Relaxed point defects in Ba2NiUO6 (Fm-3m)

Each is one defect in a periodic cell, named by the atoms that it adds and removes. Nearby atoms may have rearranged, and its site needn't be the most stable one. Unless it was free, the lattice is the bulk crystal's, which may come from another functional.

One interstitial Al atom (AlBa16Ni8O48U8, net moment 17 μB), relaxed in r2SCAN+U with the lattice free:
81
Lattice="8.3579 -0.072 -8.4827 -8.2934 -8.407 -0.008 -8.3006 -0.0008 -8.4256" pbc="T T T"
O -4.062 -4.256 -14.809
Ba -1.966 -2.197 -14.794
O -8.263 -8.432 -14.671
Ba -6.023 -6.366 -14.743
O -4.047 -6.377 -12.782
O -1.974 -4.312 -12.75
O 0.041 -2.137 -12.795
Ni -8.247 -4.289 -12.716
O -6.131 -4.29 -12.716
U -4.045 -4.288 -12.729
Ni 0.072 -4.25 -12.685
O -4.048 -2.202 -12.677
Ni -4.102 -0.066 -12.674
U -8.25 -8.457 -12.604
O -6.163 -8.452 -12.637
O -10.327 -8.42 -12.57
O -8.262 -6.371 -12.517
Ba -2.028 -6.363 -10.691
Ba -6.051 -2.28 -10.681
O -12.505 -8.433 -10.603
O -3.982 -8.428 -10.602
O -4.049 -4.33 -10.641
O -8.258 -4.143 -10.559
O 0.03 -3.956 -10.577
Ba -10.392 -6.399 -10.516
Ba -6.104 -6.43 -10.541
Ba -2.07 -2.104 -10.534
Ba 2.179 -2.102 -10.524
O 0.08 -0.189 -10.532
O 0.056 -6.212 -9.066
Al -8.156 -0.518 -8.866
O -8.261 -6.39 -8.596
O 6.717 -0.157 -8.586
O -6.188 -4.357 -8.521
O -10.307 -4.285 -8.468
U -8.244 -4.323 -8.488
Ni -4.095 -4.257 -8.478
U 0.05 -4.188 -8.506
O 2.124 -4.214 -8.494
O -4.198 -2.185 -8.519
O 4.333 -2.178 -8.518
O -6.455 -0.08 -8.491
U -4.206 -0.058 -8.466
O -2.064 -0.057 -8.472
U 4.351 -0.056 -8.471
O -12.497 -6.324 -8.416
O -3.969 -6.346 -8.418
Ni -12.431 -4.22 -8.441
O -2.017 -4.167 -8.446
Ni 0.053 -0.054 -8.449
O 2.2 -0.049 -8.442
O -8.203 -2.192 -8.34
O 0.069 -2.13 -8.262
Ni -0.411 -7.25 -7.622
O -8.279 -8.288 -6.386
Ba -10.371 -6.387 -6.404
Ba -6.157 -6.411 -6.423
O 0.058 -4.541 -6.424
O -8.234 -4.373 -6.403
Ba -2.1 -2.1 -6.418
Ba 2.21 -2.13 -6.436
O -4.188 -4.174 -6.295
Ba -6.221 -2.107 -6.291
O -4.2 -0.085 -6.323
O 4.353 -0.081 -6.347
Ba -2.279 -6.169 -6.12
O 0.051 -2.163 -4.514
O 2.107 -0.102 -4.365
O -2.008 -0.075 -4.26
U 0.052 -0.096 -4.317
O -4.197 -6.291 -4.245
O -6.25 -4.182 -4.186
U -4.195 -4.191 -4.201
O -2.096 -4.212 -4.227
O -4.169 -2.118 -4.159
Ni -4.135 -0.019 -4.221
O -8.245 -6.429 -4.078
Ba -6.161 -6.325 -2.151
Ba -2.126 -2.207 -2.193
O 0.125 -0.446 -2.195
O -4.147 -4.242 -2.127
